Relaxed structures from a DFT study of acetylacetone (enol) adsorbed on a free monolayer of MoS2

They can include metastable forms and reference structures, such as a clean host or a free molecule. Learned potentials proposed many of the starting structures, and made any amorphous part.

A slab (C5H8Mo16O2S32), relaxed in r2SCAN+rVV10 with the first atom held:
63
Lattice="12.6927 0 0 -6.3464 10.9922 0 0 0 24" pbc="T T F"
S 1.587 0.916 5
S 4.761 0.917 5.008
S 7.931 0.918 5.01
S 11.103 0.917 5.005
S 0 3.67 5.004
S 3.174 3.668 5.006
S 6.346 3.667 5.01
S 9.518 3.668 5.008
S -1.587 6.417 5.011
S 1.586 6.417 5.011
S 4.759 6.416 5.01
S 7.933 6.416 5.011
S -3.172 9.162 5.008
S 0 9.163 5.012
S 3.172 9.162 5.012
S 6.345 9.162 5.007
Mo 0 1.835 6.555
Mo 3.172 1.834 6.558
Mo 6.345 1.835 6.566
Mo 9.518 1.835 6.562
Mo -1.587 4.583 6.562
Mo 1.587 4.582 6.562
Mo 4.76 4.583 6.564
Mo 7.932 4.583 6.565
Mo -3.174 7.333 6.566
Mo -0.001 7.331 6.567
Mo 3.173 7.331 6.567
Mo 6.346 7.332 6.565
Mo -4.76 10.079 6.561
Mo -1.588 10.079 6.566
Mo 1.586 10.079 6.567
Mo 4.76 10.079 6.563
S 1.584 0.921 8.108
S 4.754 0.92 8.12
S 7.933 0.92 8.121
S 11.109 0.923 8.114
S -0.002 3.662 8.114
S 3.174 3.663 8.115
S 6.345 3.667 8.12
S 9.52 3.667 8.119
S -1.588 6.414 8.121
S 1.586 6.412 8.122
S 4.76 6.415 8.122
S 7.932 6.416 8.121
S -3.177 9.166 8.122
S -0.002 9.164 8.122
S 3.175 9.164 8.122
S 6.349 9.165 8.118
H 1.849 4.291 10.628
H 4.71 10.584 10.773
H 2.393 0.821 11.135
O 2.555 1.833 11.193
O -4.852 10.581 11.152
C 0.374 0.129 11.303
C 1.353 2.352 11.33
H 5.746 9.22 11.279
C 0.235 1.551 11.362
H -0.741 2 11.48
C 1.326 3.83 11.469
H 0.308 4.209 11.516
C 5.498 10.264 11.458
H 1.866 4.117 12.374
H 5.103 10.374 12.472

A slab (C5H8Mo16O2S32), relaxed in r2SCAN+rVV10 with the first atom held:
63
Lattice="12.6927 0 0 -6.3464 10.9922 0 0 0 24" pbc="T T F"
S 1.587 0.916 5
S 4.759 0.914 5.002
S 7.933 0.914 5.001
S 11.106 0.916 4.998
S -0.001 3.662 5.003
S 3.171 3.66 5.002
S 6.346 3.66 5
S 9.521 3.661 5.002
S -1.587 6.409 5.003
S 1.584 6.409 5.002
S 4.756 6.408 4.995
S 7.935 6.408 4.997
S -3.172 9.157 4.999
S -0.001 9.157 5.002
S 3.171 9.158 4.996
S 6.346 9.159 4.991
Mo 6.345 7.326 6.546
Mo 4.76 10.074 6.55
Mo -0.001 1.828 6.557
Mo 3.172 1.829 6.558
Mo 6.346 1.829 6.557
Mo 9.52 1.828 6.557
Mo -1.587 4.577 6.559
Mo 1.586 4.577 6.558
Mo 4.759 4.577 6.554
Mo 7.932 4.577 6.554
Mo -3.175 7.326 6.555
Mo -0.001 7.326 6.559
Mo 3.173 7.326 6.553
Mo -4.761 10.074 6.551
Mo -1.587 10.074 6.556
Mo 1.586 10.074 6.555
S 1.584 0.909 8.113
S 4.759 0.913 8.113
S 7.934 0.912 8.112
S 11.107 0.909 8.112
S -0.001 3.66 8.114
S 3.174 3.662 8.113
S 6.346 3.662 8.111
S 9.518 3.661 8.113
S -1.59 6.411 8.114
S 1.588 6.411 8.113
S 4.763 6.411 8.105
S 7.926 6.411 8.107
S -3.177 9.161 8.109
S 0 9.159 8.113
S 3.176 9.16 8.106
S 6.345 9.156 8.099
H 3.448 7.108 10.712
H -3.421 7.713 10.655
O 5.033 9.792 11.115
H 6.553 9.943 11.117
O -5.186 9.57 11.191
C 7.342 8.272 11.335
C 4.93 8.553 11.277
H 2.797 8.679 11.256
C 6.086 7.714 11.358
C 3.571 7.932 11.419
H 8.412 6.431 11.543
H 5.976 6.646 11.483
C -4.091 7.501 11.491
H 3.465 7.509 12.422
H -3.578 7.826 12.4

A slab (C5H8Mo16O2S32), relaxed in r2SCAN+rVV10 with the first atom held:
63
Lattice="12.6927 0 0 -6.3464 10.9922 0 0 0 24" pbc="T T F"
S 1.587 0.916 5
S 4.761 0.914 5.002
S 7.933 0.914 5.005
S 11.105 0.913 5.003
S 0 3.665 5.002
S 3.174 3.665 5.002
S 6.348 3.664 5.005
S 9.519 3.664 5.005
S -1.587 6.413 5.006
S 1.587 6.413 5.006
S 4.76 6.413 5.006
S 7.933 6.412 5.007
S -3.173 9.159 5.004
S 0.001 9.158 5.006
S 3.173 9.158 5.006
S 6.347 9.158 5.005
Mo 0 1.832 6.556
Mo 3.174 1.831 6.556
Mo 6.346 1.831 6.558
Mo 9.52 1.831 6.559
Mo -1.586 4.58 6.559
Mo 1.587 4.579 6.559
Mo 4.76 4.58 6.559
Mo 7.933 4.58 6.561
Mo -3.173 7.329 6.562
Mo 0 7.327 6.562
Mo 3.174 7.327 6.563
Mo 6.347 7.328 6.562
Mo -4.759 10.076 6.558
Mo -1.587 10.075 6.56
Mo 1.587 10.075 6.562
Mo 4.761 10.074 6.56
S 1.587 0.918 8.107
S 4.759 0.913 8.111
S 7.933 0.916 8.116
S 11.107 0.913 8.111
S 0.001 3.663 8.113
S 3.173 3.663 8.112
S 6.346 3.662 8.116
S 9.521 3.663 8.116
S -1.587 6.411 8.117
S 1.587 6.41 8.117
S 4.761 6.41 8.117
S 7.933 6.412 8.117
S -3.174 9.163 8.118
S -0.001 9.16 8.117
S 3.174 9.16 8.117
S 6.349 9.162 8.117
H 11.232 2.307 10.659
H 5.029 1.977 10.892
O 2.922 0.573 11.144
H 4.208 3.557 11.069
H 1.435 0.314 11.157
O 0.45 0.61 11.228
C 2.935 1.821 11.274
C 0.511 1.919 11.337
C 1.722 2.573 11.336
C 4.251 2.526 11.421
H 1.75 3.649 11.431
C -0.803 2.596 11.482
H -0.696 3.678 11.499
H -1.282 2.261 12.405
H 4.516 2.543 12.482

A slab (C5H8Mo16O2S32), relaxed in r2SCAN+rVV10 with the first atom held:
63
Lattice="12.6927 0 0 -6.3464 10.9922 0 0 0 24" pbc="T T F"
S 1.587 0.916 5
S 4.759 0.914 5.006
S 7.929 0.913 5.005
S 11.105 0.916 4.998
S 0 3.664 5.005
S 3.171 3.663 5.007
S 6.343 3.662 5.006
S 9.518 3.664 5.004
S -1.587 6.411 5.007
S 1.584 6.41 5.008
S 4.756 6.409 5.005
S 7.933 6.41 5.004
S -3.172 9.158 5.003
S -0.002 9.158 5.008
S 3.168 9.156 5.003
S 6.346 9.158 4.997
Mo 0.001 1.83 6.556
Mo 3.171 1.83 6.56
Mo 6.344 1.83 6.562
Mo 9.518 1.831 6.556
Mo -1.587 4.578 6.561
Mo 1.584 4.577 6.563
Mo 4.757 4.578 6.562
Mo 7.931 4.578 6.56
Mo -3.174 7.328 6.561
Mo -0.001 7.326 6.564
Mo 3.171 7.327 6.561
Mo 6.344 7.327 6.556
Mo -4.76 10.076 6.554
Mo -1.589 10.074 6.562
Mo 1.585 10.074 6.561
Mo 4.757 10.074 6.551
S 1.585 0.912 8.113
S 4.756 0.914 8.117
S 7.934 0.915 8.116
S 11.106 0.911 8.103
S -0.002 3.658 8.118
S 3.171 3.66 8.118
S 6.345 3.663 8.117
S 9.517 3.661 8.114
S -1.589 6.41 8.117
S 1.586 6.41 8.119
S 4.76 6.412 8.116
S 7.93 6.412 8.114
S -3.179 9.16 8.116
S -0.002 9.159 8.118
S 3.176 9.161 8.116
S 6.344 9.162 8.102
H 6.668 7.641 10.705
H 9.653 1.395 10.956
H 10.798 2.771 10.962
H 1 0.081 11.177
O 0.176 1.352 11.166
O -5.239 10.052 11.239
C 11.717 0.878 11.311
C 10.549 1.814 11.417
C 6.226 9.601 11.38
C 5.154 10.461 11.41
H 5.08 7.797 11.496
C 6.117 8.126 11.513
H 4.153 10.068 11.521
H 10.328 1.983 12.476
H 6.581 7.811 12.451
